Relaxed surfaces of VWC2 (P63/mmc)

Miller indices refer to the conventional cell with roughly a = 2.9 Å, c = 20.9 Å. A slab's termination, or an adsorbate's site, needn't be the most stable one. Unless it was free, the lattice is the bulk crystal's, which may come from another functional.

A (10-10) slab (40 C, 20 V and 20 W atoms, net moment 3.1 μB), relaxed in r2SCAN:
80
Lattice="2.9244 0 0 0 21.0297 0 0 0 28.2471" pbc="T T F"
W 1.462 2.415 7.516
W 1.462 8.1 7.516
V 1.462 5.257 7.687
C 0 1.116 8.136
C 0 9.399 8.136
C 0 3.858 8.199
C 0 6.657 8.199
V 1.462 0.017 9.148
V 1.462 10.498 9.148
C 0 11.742 9.771
C 0 19.803 9.771
W 0 2.527 9.914
W 0 7.987 9.914
V 0 5.257 9.958
C 0 14.442 10.265
C 0 17.103 10.265
C 1.462 1.181 10.712
C 1.462 9.334 10.712
W 1.462 13.038 10.697
W 1.462 18.507 10.697
C 1.462 3.915 10.767
C 1.462 6.6 10.767
V 1.462 15.772 10.813
V 0 10.561 11.596
V 0 20.983 11.596
W 1.462 2.524 12.441
V 1.462 5.257 12.41
W 1.462 7.991 12.441
C 1.462 11.743 12.418
C 1.462 19.802 12.418
C 1.462 14.451 12.489
C 1.462 17.094 12.489
C 0 1.201 13.272
C 0 3.922 13.274
C 0 6.593 13.274
C 0 9.314 13.272
W 0 13.051 13.287
V 0 15.772 13.314
W 0 18.494 13.287
V 1.462 0 14.124
V 1.462 10.515 14.124
V 0 5.257 14.933
W 0 2.536 14.96
W 0 7.979 14.96
C 0 11.715 14.975
C 0 14.436 14.973
C 0 17.108 14.973
C 0 19.829 14.975
C 1.462 1.228 15.829
C 1.462 3.936 15.758
C 1.462 6.579 15.758
C 1.462 9.287 15.829
W 1.462 13.039 15.806
V 1.462 15.772 15.837
W 1.462 18.506 15.806
V 0 0.046 16.651
V 0 10.469 16.651
V 1.462 5.257 17.434
C 1.462 11.695 17.535
C 1.462 14.43 17.48
C 1.462 17.115 17.48
C 1.462 19.849 17.535
W 1.462 2.523 17.55
W 1.462 7.992 17.55
C 0 3.927 17.982
C 0 6.588 17.982
W 0 13.042 18.333
V 0 15.772 18.289
W 0 18.502 18.333
C 0 1.227 18.476
C 0 9.288 18.476
V 1.462 10.532 19.099
V 1.462 21.013 19.099
C 0 14.373 20.048
C 0 17.172 20.048
C 0 11.631 20.112
C 0 19.914 20.112
V 1.462 15.772 20.56
W 1.462 12.93 20.731
W 1.462 18.615 20.731

A (10-11) slab (40 C, 20 V and 20 W atoms, net moment 3 μB), relaxed in r2SCAN with the first 33 atoms held:
80
Lattice="2.9244 0 0 1.4622 21.1817 0 0 0 28.4107" pbc="T T F"
C 2.924 16.569 11.625
W 1.462 12.454 11.98
C 2.924 19.272 11.951
V 1.462 15.154 12.305
W 1.462 1.812 12.399
V 2.924 9.834 12.515
W 1.462 17.855 12.63
V 1.462 4.513 12.724
W 1.462 7.214 13.049
C 2.924 0.396 13.078
C 2.924 3.098 13.404
C 1.462 10.936 13.498
C 2.924 5.726 13.72
C 1.462 13.639 13.823
V 2.924 20.273 13.772
C 2.924 8.429 14.046
C 1.462 16.266 14.139
W 2.924 12.151 14.494
C 1.462 18.969 14.465
V 2.924 14.852 14.819
W 2.924 1.51 14.913
V 1.462 9.531 15.029
W 2.924 17.552 15.145
V 2.924 4.21 15.238
C 1.462 0.093 15.593
W 2.924 6.911 15.564
C 1.462 2.796 15.918
C 2.924 10.633 16.012
C 1.462 5.423 16.235
C 2.924 13.336 16.337
V 1.462 19.97 16.286
C 1.462 8.126 16.56
C 2.924 15.964 16.654
W 1.462 2.278 7.5
C 2.924 0.917 7.96
V 1.462 5.069 8.002
W 1.462 7.896 8.155
C 2.924 3.626 8.358
C 2.924 6.394 8.679
V 2.924 20.897 8.832
C 2.924 9.127 8.914
C 1.462 14.085 9.068
C 1.462 19.582 9.31
W 2.924 12.817 9.517
C 1.462 16.814 9.47
V 2.924 15.506 9.814
W 2.924 2.106 9.899
V 1.462 10.084 9.985
W 2.924 18.204 10.078
V 2.924 4.81 10.263
C 1.462 0.674 10.53
W 2.924 7.532 10.538
C 1.462 3.386 10.91
C 2.924 11.24 10.927
C 1.462 6.041 11.226
C 2.924 13.916 11.312
V 1.462 20.531 11.258
C 1.462 8.756 11.491
W 1.462 11.834 16.976
C 2.924 18.678 17.019
V 1.462 14.556 17.313
W 1.462 1.174 17.48
V 2.924 9.198 17.521
V 1.462 3.915 17.732
W 1.462 17.252 17.656
C 2.924 2.504 18.103
W 1.462 6.641 18.142
C 1.462 20.953 18.235
C 2.924 5.173 18.409
C 1.462 10.278 18.484
V 2.924 19.65 18.712
C 1.462 12.959 19.023
C 2.924 7.784 19.229
C 1.462 15.735 19.186
W 2.924 11.4 19.455
V 2.924 14.282 19.575
C 1.462 18.442 19.59
V 1.462 8.992 19.978
W 2.924 17.079 20.051
C 2.924 10.103 20.893

A (20-21) slab (72 C, 36 V and 36 W atoms, net moment 5.6 μB), relaxed in r2SCAN with the first 59 atoms held:
144
Lattice="2.9244 0 0 1.4622 42.1356 0 0 0 27.9323" pbc="T T F"
C 1.462 11.35 11.729
W 1.462 39.197 11.714
C 2.924 0.804 11.94
C 1.462 14.068 11.893
C 2.924 3.521 12.103
C 1.462 16.709 12.052
V 2.924 31.183 12.077
C 1.462 19.427 12.215
C 2.924 6.163 12.262
C 2.924 8.88 12.426
W 1.462 23.169 12.441
V 1.462 25.884 12.604
W 2.924 12.623 12.651
V 2.924 41.679 12.709
V 2.924 15.338 12.815
W 1.462 28.6 12.768
W 2.924 18.053 12.978
C 1.462 32.342 12.993
C 2.924 21.795 13.204
C 1.462 35.059 13.157
V 1.462 10.039 13.341
C 1.462 37.701 13.316
C 2.924 24.513 13.367
C 2.924 27.155 13.526
C 1.462 40.419 13.479
W 2.924 2.025 13.705
C 2.924 29.872 13.69
V 2.924 4.741 13.868
W 2.924 33.614 13.915
W 2.924 7.456 14.032
V 1.462 20.535 13.973
V 2.924 36.33 14.079
W 2.924 39.045 14.242
C 2.924 11.198 14.257
C 2.924 13.916 14.421
C 1.462 0.651 14.468
C 1.462 3.369 14.631
C 2.924 16.557 14.58
V 1.462 31.031 14.605
C 2.924 19.275 14.743
C 1.462 6.011 14.79
C 1.462 8.728 14.954
W 2.924 23.017 14.969
V 2.924 25.732 15.132
W 1.462 12.47 15.179
V 1.462 41.527 15.237
V 1.462 15.186 15.343
W 2.924 28.448 15.296
W 1.462 17.901 15.506
C 2.924 32.19 15.521
C 1.462 21.643 15.732
C 2.924 34.907 15.685
C 2.924 37.549 15.844
V 2.924 9.887 15.869
C 1.462 24.361 15.895
C 2.924 40.266 16.007
C 1.462 27.002 16.054
W 1.462 1.873 16.233
C 1.462 29.72 16.218
C 2.924 9.114 7.521
W 1.462 23.343 7.521
V 1.462 26.166 7.853
W 1.462 29.008 7.858
C 2.924 22.011 8.063
C 2.924 24.742 8.293
V 1.462 10.279 8.37
C 2.924 27.526 8.458
C 2.924 30.266 8.552
W 2.924 2.191 8.787
W 2.924 7.905 9.033
C 2.924 11.53 9.042
V 1.462 20.86 9.011
V 2.924 5.017 9.094
C 1.462 0.861 9.339
C 1.462 3.588 9.559
C 1.462 6.373 9.556
C 2.924 19.582 9.559
V 1.462 31.296 9.632
C 2.924 14.182 9.704
C 2.924 16.862 9.847
C 1.462 9.084 9.935
W 2.924 23.314 9.922
W 1.462 12.736 10.059
V 2.924 26.031 10.125
W 2.924 28.752 10.246
V 1.462 15.48 10.308
C 2.924 32.492 10.337
V 1.462 41.852 10.296
W 1.462 18.226 10.394
C 1.462 21.924 10.644
V 2.924 10.219 10.834
C 1.462 24.65 10.858
C 2.924 40.573 10.858
C 1.462 27.315 11.018
C 2.924 35.159 10.964
C 1.462 30.04 11.126
C 2.924 37.84 11.15
W 1.462 2.173 11.191
W 1.462 33.734 11.334
V 1.462 4.888 11.359
W 1.462 7.623 11.536
V 2.924 20.648 11.456
V 1.462 36.467 11.574
V 1.462 4.604 16.372
W 1.462 33.449 16.432
V 2.924 20.43 16.501
W 1.462 7.335 16.614
V 1.462 36.178 16.574
C 2.924 3.23 16.799
C 1.462 11.03 16.822
W 1.462 38.897 16.757
C 1.462 13.755 16.925
C 2.924 5.91 16.986
C 2.924 0.498 17.089
C 1.462 16.42 17.086
V 2.924 30.931 17.116
C 1.462 19.149 17.305
W 1.462 22.824 17.538
C 2.924 8.574 17.613
V 1.462 25.536 17.641
W 2.924 12.317 17.699
V 2.924 41.354 17.652
V 2.924 15.04 17.818
W 1.462 28.244 17.759
W 2.924 17.757 18.02
C 2.924 24.248 18.062
C 1.462 31.941 18.131
C 1.462 34.684 18.239
V 1.462 9.771 18.315
C 2.924 27.008 18.297
C 2.924 21.493 18.388
C 1.462 37.479 18.404
C 1.462 40.212 18.608
W 2.924 33.211 18.835
V 2.924 36.053 18.833
V 1.462 20.208 18.942
W 2.924 38.883 19.161
C 2.924 10.803 19.393
C 2.924 13.543 19.49
C 2.924 16.329 19.651
C 2.924 19.059 19.884
W 1.462 12.061 20.088
V 1.462 14.905 20.088
W 1.462 17.726 20.425

A (10-12) slab (40 C, 20 V and 20 W atoms, net moment 0.7 μB), relaxed in r2SCAN:
80
Lattice="2.9244 0 0 0 21.6311 0 0 0 30.3337" pbc="T T F"
V 1.462 4.518 7.79
C 0 3.288 8.071
W 1.462 7.454 8.205
C 0 5.914 8.612
C 0 8.625 9.068
W 0 1.653 9.318
C 1.462 0.19 9.655
V 0 4.277 9.987
V 1.462 9.52 10.287
V 0 20.492 10.346
C 1.462 2.781 10.497
W 0 6.912 10.535
C 1.462 19.016 10.619
C 1.462 5.391 11.07
C 0 10.626 11.164
W 0 17.803 11.4
C 1.462 8.071 11.59
W 1.462 1.078 11.731
C 0 21.227 12.156
C 0 13.194 12.309
V 1.462 3.712 12.397
W 1.462 11.668 12.372
C 0 15.943 12.518
V 0 9.094 12.696
V 1.462 19.85 12.688
C 0 2.243 12.896
W 1.462 6.368 12.997
V 1.462 14.342 13.003
C 0 18.511 13.255
C 0 4.818 13.512
W 1.462 16.97 13.726
C 1.462 10.029 13.767
C 0 7.476 14.077
W 0 0.488 14.174
C 1.462 12.654 14.409
C 1.462 20.634 14.636
V 0 3.136 14.829
W 0 11.103 14.887
C 1.462 15.244 14.987
V 1.462 8.443 15.167
V 0 19.259 15.167
C 1.462 1.643 15.346
W 0 5.784 15.446
V 0 13.751 15.505
C 1.462 17.884 15.698
C 1.462 4.233 15.924
W 0 16.399 16.16
C 0 9.411 16.257
C 1.462 6.858 16.567
W 1.462 21.548 16.607
C 0 12.069 16.822
C 0 20.007 17.079
V 1.462 2.545 17.331
W 1.462 10.519 17.336
C 0 14.644 17.437
V 0 7.793 17.637
V 1.462 18.668 17.646
C 0 0.944 17.816
V 1.462 13.175 17.937
C 0 3.693 18.025
W 1.462 5.219 17.962
C 0 17.291 18.177
W 1.462 15.809 18.603
C 1.462 8.816 18.743
W 0 20.715 18.933
C 0 6.261 19.169
C 1.462 11.496 19.263
C 1.462 19.502 19.715
W 0 9.974 19.799
C 1.462 14.106 19.837
V 1.462 7.367 20.047
V 0 18.026 19.987
V 0 12.609 20.347
C 1.462 16.697 20.679
W 0 15.233 21.015
C 0 8.262 21.266
C 0 10.973 21.722
W 1.462 9.433 22.129
C 0 13.599 22.263
V 1.462 12.369 22.544

A (20-23) slab (72 C, 36 V and 36 W atoms, net moment 7.7 μB), relaxed in r2SCAN with the first 61 atoms held:
144
Lattice="2.9244 0 0 1.4622 42.7402 0 0 0 27.5886" pbc="T T F"
W 1.462 17.448 11.496
V 2.924 41.39 11.531
W 2.924 22.591 11.567
C 1.462 37.368 11.663
W 2.924 33.239 11.775
C 2.924 5.275 11.871
C 1.462 10.489 11.955
V 2.924 25.268 12.051
C 1.462 40.047 12.147
C 1.462 21.137 12.162
V 1.462 30.592 12.155
V 2.924 35.916 12.258
C 2.924 7.954 12.354
C 1.462 13.168 12.438
W 2.924 27.945 12.534
C 1.462 23.816 12.646
W 2.924 38.593 12.742
W 2.924 0.996 12.813
V 2.924 19.794 12.778
C 1.462 15.773 12.909
W 2.924 11.644 13.021
C 1.462 26.42 13.117
C 2.924 31.634 13.201
V 2.924 3.673 13.297
V 1.462 8.997 13.401
C 1.462 18.452 13.393
C 2.924 42.282 13.408
V 2.924 14.321 13.504
C 1.462 29.099 13.601
C 2.924 34.313 13.685
W 2.924 6.35 13.78
C 1.462 2.221 13.892
W 2.924 16.997 13.988
V 1.462 40.939 14.024
W 1.462 22.141 14.059
C 2.924 36.918 14.155
W 1.462 32.789 14.267
C 1.462 4.825 14.363
C 2.924 10.039 14.447
V 1.462 24.818 14.543
V 2.924 30.142 14.647
C 2.924 39.597 14.639
C 2.924 20.687 14.654
C 1.462 7.504 14.847
V 1.462 35.466 14.751
C 2.924 12.718 14.931
W 1.462 27.495 15.026
C 2.924 23.366 15.138
W 1.462 38.142 15.234
W 1.462 0.546 15.305
V 1.462 19.344 15.27
C 2.924 15.323 15.401
W 1.462 11.193 15.513
C 2.924 25.97 15.609
C 1.462 31.184 15.693
V 1.462 3.223 15.789
V 2.924 8.547 15.893
C 2.924 18.002 15.885
C 1.462 41.832 15.901
V 1.462 13.87 15.997
C 2.924 28.649 16.093
C 2.924 8.764 7.51
W 2.924 1.756 7.947
C 1.462 0.368 8.325
V 1.462 9.819 8.487
V 2.924 4.513 8.596
C 1.462 29.932 8.725
C 1.462 3.041 8.9
W 2.924 7.386 8.871
C 2.924 35.036 8.969
V 1.462 41.853 9.125
C 1.462 5.806 9.207
W 1.462 22.883 9.184
C 2.924 10.981 9.307
W 1.462 33.74 9.34
C 2.924 37.744 9.536
C 2.924 40.519 9.529
C 2.924 21.498 9.582
V 2.924 30.939 9.597
V 1.462 25.656 9.82
V 1.462 36.413 9.791
C 1.462 8.451 9.905
C 2.924 24.184 10.107
W 1.462 28.518 10.1
W 1.462 39.099 10.219
W 1.462 1.435 10.332
C 2.924 13.533 10.276
V 1.462 20.251 10.401
W 1.462 12.059 10.459
C 2.924 26.94 10.505
C 1.462 32.092 10.646
V 1.462 4.105 10.835
C 2.924 16.174 10.767
C 2.924 18.917 10.811
V 2.924 9.472 10.931
C 1.462 42.717 10.877
V 1.462 14.75 11.029
C 2.924 29.588 11.118
C 1.462 34.738 11.191
W 1.462 6.809 11.317
C 2.924 2.655 11.419
C 1.462 33.858 16.159
C 2.924 1.795 16.337
W 1.462 5.945 16.264
W 1.462 16.549 16.466
V 2.924 40.536 16.521
W 2.924 21.641 16.583
C 1.462 36.487 16.63
W 2.924 32.331 16.748
C 2.924 4.428 16.852
C 1.462 9.555 16.929
V 2.924 24.327 17.011
V 1.462 29.748 17.128
V 2.924 35.029 17.195
C 1.462 39.174 17.168
C 1.462 20.21 17.26
C 1.462 22.99 17.267
C 2.924 7.066 17.407
W 2.924 27.002 17.447
C 1.462 12.202 17.538
V 2.924 18.87 17.653
W 2.924 37.706 17.714
W 2.924 0.057 17.823
C 1.462 25.709 17.83
W 2.924 10.626 17.947
C 1.462 14.952 17.928
V 2.924 2.745 18.238
V 2.924 13.481 18.225
C 2.924 30.632 18.257
C 1.462 1.416 18.491
V 1.462 8.211 18.452
C 1.462 17.629 18.464
C 2.924 41.376 18.516
W 2.924 5.413 18.703
C 2.924 33.347 18.675
W 2.924 16.247 18.859
V 1.462 40.035 18.919
C 1.462 4.116 19.069
W 1.462 31.813 19.099
C 2.924 36.096 19.161
C 2.924 9.224 19.327
V 1.462 34.631 19.433
C 2.924 38.781 19.718
W 1.462 37.393 20.095
